Relaxed crystal structures

Y8Ti5Tc3O28 (R-3m), relaxed in r2SCAN+U:
{"group": "R-3m", "cell": {"a": 7.166, "c": 35.251}, "sites": [["Y", "3a", 0, 0, 0], ["Y", "3b", 0, 0, 0.5], ["Y", "18h", 0.5009, 0.4991, 0.2489], ["Tc", "9e", 0.5, 0, 0], ["Ti", "9d", 0.5, 0, 0.5], ["Ti", "6c", 0, 0, 0.2496], ["O", "6c", 0, 0, 0.0631], ["O", "6c", 0, 0, 0.562], ["O", "18h", 0.137, 0.863, 0.2773], ["O", "18h", 0.1364, 0.8636, 0.7788], ["O", "18h", 0.8583, 0.1417, 0.3487], ["O", "18h", 0.8636, 0.1364, 0.8464]]}

Sr3Ti2ReO9 (P-3m1), relaxed in r2SCAN+U:
{"group": "P-3m1", "cell": {"a": 5.561, "c": 6.814}, "sites": [["Sr", "1a", 0, 0, 0], ["Sr", "2d", "1/3", "2/3", 0.6703], ["Re", "1b", 0, 0, 0.5], ["Ti", "2d", "1/3", "2/3", 0.1649], ["O", "3e", 0.5, 0, 0], ["O", "6i", 0.1679, 0.3358, 0.3315]]}

Sr2TiReO6 (Fm-3m), relaxed in r2SCAN+U:
{"group": "Fm-3m", "cell": {"a": 7.886}, "sites": [["Sr", "8c", 0.25, 0.25, 0.25], ["Re", "4a", 0, 0, 0], ["Ti", "4b", 0.5, 0.5, 0.5], ["O", "24e", 0.2519, 0, 0]]}

Sr8Ti5Re3O24 (Pm-3m), relaxed in r2SCAN+U:
{"group": "Pm-3m", "cell": {"a": 7.872}, "sites": [["Sr", "8g", 0.2483, 0.2483, 0.2483], ["Re", "3c", 0, 0.5, 0.5], ["Ti", "1a", 0, 0, 0], ["Ti", "1b", 0.5, 0.5, 0.5], ["Ti", "3d", 0.5, 0, 0], ["O", "6e", 0.2494, 0, 0], ["O", "6f", 0.2518, 0.5, 0.5], ["O", "12h", 0.2477, 0.5, 0]]}

Ca8Ti5Re3O24 (P-1), relaxed in r2SCAN+U:
{"group": "P-1", "cell": {"a": 7.702, "b": 7.704, "c": 7.683, "alpha": 90, "beta": 90, "gamma": 88.79}, "sites": [["Ti", "1a", 0, 0, 0], ["Ti", "1b", 0, 0, 0.5], ["Ti", "1c", 0, 0.5, 0], ["Ti", "1d", 0.5, 0, 0], ["Ti", "1h", 0.5, 0.5, 0.5], ["Re", "1e", 0.5, 0.5, 0], ["Re", "1f", 0.5, 0, 0.5], ["Re", "1g", 0, 0.5, 0.5], ["Ca", "2i", 0.7696, 0.7798, 0.2477], ["Ca", "2i", 0.267, 0.2773, 0.2485], ["Ca", "2i", 0.2758, 0.7704, 0.2489], ["Ca", "2i", 0.7795, 0.2658, 0.2478], ["O", "2i", 0.0282, 0.9505, 0.2494], ["O", "2i", 0.5309, 0.4455, 0.2525], ["O", "2i", 0.4493, 0.0304, 0.2472], ["O", "2i", 0.9464, 0.5291, 0.2469], ["O", "2i", 0.2463, 0.5425, 0.0448], ["O", "2i", 0.7498, 0.0419, 0.0409], ["O", "2i", 0.0419, 0.2486, 0.041], ["O", "2i", 0.543, 0.7518, 0.0427], ["O", "2i", 0.2515, 0.5447, 0.4556], ["O", "2i", 0.7518, 0.0449, 0.4589], ["O", "2i", 0.0444, 0.2462, 0.4576], ["O", "2i", 0.545, 0.7466, 0.4553]]}

Sr8Ti5Re3O24 (P4/m), relaxed in r2SCAN+U:
{"group": "P4/m", "cell": {"a": 7.854, "c": 7.891}, "sites": [["Sr", "8l", 0.2482, 0.2485, 0.2519], ["Ti", "1a", 0, 0, 0], ["Ti", "1b", 0, 0, 0.5], ["Ti", "1c", 0.5, 0.5, 0], ["Ti", "2f", 0, 0.5, 0.5], ["Re", "1d", 0.5, 0.5, 0.5], ["Re", "2e", 0, 0.5, 0], ["O", "2g", 0, 0, 0.2505], ["O", "2h", 0.5, 0.5, 0.2482], ["O", "4i", 0, 0.5, 0.2522], ["O", "4j", 0.0235, 0.7522, 0], ["O", "4j", 0.2518, 0.4755, 0], ["O", "4k", 0.0202, 0.2494, 0.5], ["O", "4k", 0.2476, 0.5208, 0.5]]}

LiSr8Ti4Os3O24 (Pm-3m), relaxed in r2SCAN+U:
{"group": "Pm-3m", "cell": {"a": 7.847}, "sites": [["Sr", "8g", 0.258, 0.258, 0.258], ["Os", "3c", 0, 0.5, 0.5], ["Ti", "1a", 0, 0, 0], ["Li", "1b", 0.5, 0.5, 0.5], ["Ti", "3d", 0.5, 0, 0], ["O", "6e", 0.2518, 0, 0], ["O", "6f", 0.2431, 0.5, 0.5], ["O", "12h", 0.2496, 0.5, 0]]}

Sr8Ti5Re3O24 (P-1), relaxed in r2SCAN+U:
{"group": "P-1", "cell": {"a": 7.855, "b": 7.873, "c": 9.626, "alpha": 113.96, "beta": 114.06, "gamma": 90.03}, "sites": [["Sr", "2i", 0.1241, 0.1252, 0.753], ["Sr", "2i", 0.1242, 0.629, 0.7521], ["Sr", "2i", 0.3712, 0.371, 0.2482], ["Sr", "2i", 0.3719, 0.8764, 0.2486], ["Ti", "1a", 0, 0, 0], ["Ti", "1c", 0, 0.5, 0], ["Ti", "1d", 0.5, 0, 0], ["Ti", "2i", 0.2498, 0.2502, 0.5004], ["Re", "1e", 0.5, 0.5, 0], ["Re", "2i", 0.2496, 0.7501, 0.5002], ["O", "2i", 0.0064, 0.7776, 0.5174], ["O", "2i", 0.0129, 0.2507, 0.0027], ["O", "2i", 0.1061, 0.6265, 0.2475], ["O", "2i", 0.1395, 0.1219, 0.2492], ["O", "2i", 0.2288, 0.496, 0.4961], ["O", "2i", 0.2424, 0.9816, 0.9858], ["O", "2i", 0.2567, 0.5209, 0.0183], ["O", "2i", 0.271, 0.0029, 0.502], ["O", "2i", 0.3566, 0.3766, 0.7482], ["O", "2i", 0.3907, 0.8734, 0.7522], ["O", "2i", 0.4868, 0.2466, 0.9973], ["O", "2i", 0.4943, 0.7223, 0.4845]]}

Ba2Sr6Ti5Re3O24 (R-3), relaxed in r2SCAN+U:
{"group": "R-3", "cell": {"a": 11.183, "c": 13.709}, "sites": [["Ba", "6c", 0, 0, 0.2495], ["Sr", "18f", 0.0026, 0.501, 0.7495], ["Ti", "3a", 0, 0, 0], ["Ti", "3b", 0, 0, 0.5], ["Ti", "9d", 0.5, 0, 0.5], ["Re", "9e", 0.5, 0, 0], ["O", "18f", 0.0018, 0.2544, 0.2461], ["O", "18f", 0.0049, 0.2538, 0.7473], ["O", "18f", 0.077, 0.1671, 0.4187], ["O", "18f", 0.0802, 0.1674, 0.918]]}

Ba2Sr6Ti5Re3O24 (Cmm2), relaxed in r2SCAN+U:
{"group": "Cmm2", "cell": {"a": 11.192, "b": 11.186, "c": 7.911}, "sites": [["Ba", "4d", 0.2492, 0, 0.2493], ["Sr", "4d", 0.2483, 0, 0.7518], ["Sr", "4e", 0, 0.248, 0.248], ["Sr", "4e", 0, 0.2485, 0.7516], ["Ti", "2a", 0, 0, 0.9976], ["Ti", "2a", 0, 0, 0.5028], ["Ti", "2b", 0, 0.5, 0.503], ["Ti", "4c", 0.25, 0.25, 0.9972], ["Re", "2b", 0, 0.5, 0.9987], ["Re", "4c", 0.25, 0.25, 0.5015], ["O", "2a", 0, 0, 0.2494], ["O", "2a", 0, 0, 0.7505], ["O", "2b", 0, 0.5, 0.252], ["O", "2b", 0, 0.5, 0.7487], ["O", "4c", 0.25, 0.25, 0.2477], ["O", "4c", 0.25, 0.25, 0.752], ["O", "8f", 0.1239, 0.1255, 0.9957], ["O", "8f", 0.3752, 0.1273, 0.9959], ["O", "8f", 0.1229, 0.1251, 0.5043], ["O", "8f", 0.3769, 0.1253, 0.5043]]}

Ba2Sr6Ti5Re3O24 (C2/m), relaxed in r2SCAN+U:
{"group": "C2/m", "cell": {"a": 11.191, "b": 11.186, "c": 9.68, "beta": 125.24}, "sites": [["Ba", "4i", 0.3741, 0, 0.2504], ["Sr", "4i", 0.1236, 0, 0.7522], ["Sr", "8j", 0.1241, 0.2473, 0.2481], ["Ti", "2a", 0, 0, 0], ["Ti", "4e", 0.25, 0.25, 0], ["Ti", "4i", 0.247, 0, 0.5004], ["Re", "2b", 0, 0.5, 0], ["Re", "4h", 0, 0.2488, 0.5], ["O", "4i", 0.1218, 0, 0.2491], ["O", "4i", 0.3691, 0, 0.7484], ["O", "8j", 0.1234, 0.1229, 0.498], ["O", "8j", 0.1232, 0.1256, 0.9987], ["O", "8j", 0.1249, 0.3726, 0.0005], ["O", "8j", 0.127, 0.2468, 0.7522], ["O", "8j", 0.1299, 0.3724, 0.4999]]}

Ba2Sr6Ti5Re3O24 (C2/m), relaxed in r2SCAN+U:
{"group": "C2/m", "cell": {"a": 9.702, "b": 5.6, "c": 18.613, "beta": 91.03}, "sites": [["Ba", "4i", 0.3299, 0, 0.5625], ["Sr", "4i", 0.0068, 0, 0.1781], ["Sr", "4i", 0.3321, 0, 0.941], ["Sr", "4i", 0.3422, 0, 0.3075], ["Ti", "2a", 0, 0, 0], ["Ti", "4i", 0.3257, 0, 0.76], ["Ti", "4i", 0.3369, 0, 0.1217], ["Re", "2c", 0, 0, 0.5], ["Re", "4i", 0.0111, 0, 0.3602], ["O", "4i", 0.1496, 0, 0.7063], ["O", "4i", 0.1654, 0, 0.4353], ["O", "4i", 0.1758, 0, 0.0542], ["O", "4i", 0.4937, 0, 0.1886], ["O", "8j", 0.0728, 0.2506, 0.9365], ["O", "8j", 0.0758, 0.2399, 0.5727], ["O", "8j", 0.1027, 0.2504, 0.3037], ["O", "8j", 0.2445, 0.2505, 0.177]]}

Ba2Sr6Ti5Re3O24 (P4/mmm), relaxed in r2SCAN+U:
{"group": "P4/mmm", "cell": {"a": 3.954, "c": 31.601}, "sites": [["Re", "1a", 0, 0, 0], ["Re", "2g", 0, 0, 0.1301], ["Ti", "2g", 0, 0, 0.2542], ["Ti", "2g", 0, 0, 0.3771], ["Ti", "1b", 0, 0, 0.5], ["Ba", "2h", 0.5, 0.5, 0.0651], ["Sr", "2h", 0.5, 0.5, 0.1942], ["Sr", "2h", 0.5, 0.5, 0.316], ["Sr", "2h", 0.5, 0.5, 0.4386], ["O", "2f", 0, 0.5, 0], ["O", "4i", 0, 0.5, 0.131], ["O", "4i", 0, 0.5, 0.254], ["O", "4i", 0, 0.5, 0.377], ["O", "2e", 0, 0.5, 0.5], ["O", "2g", 0, 0, 0.0648], ["O", "2g", 0, 0, 0.1928], ["O", "2g", 0, 0, 0.3156], ["O", "2g", 0, 0, 0.4385]]}
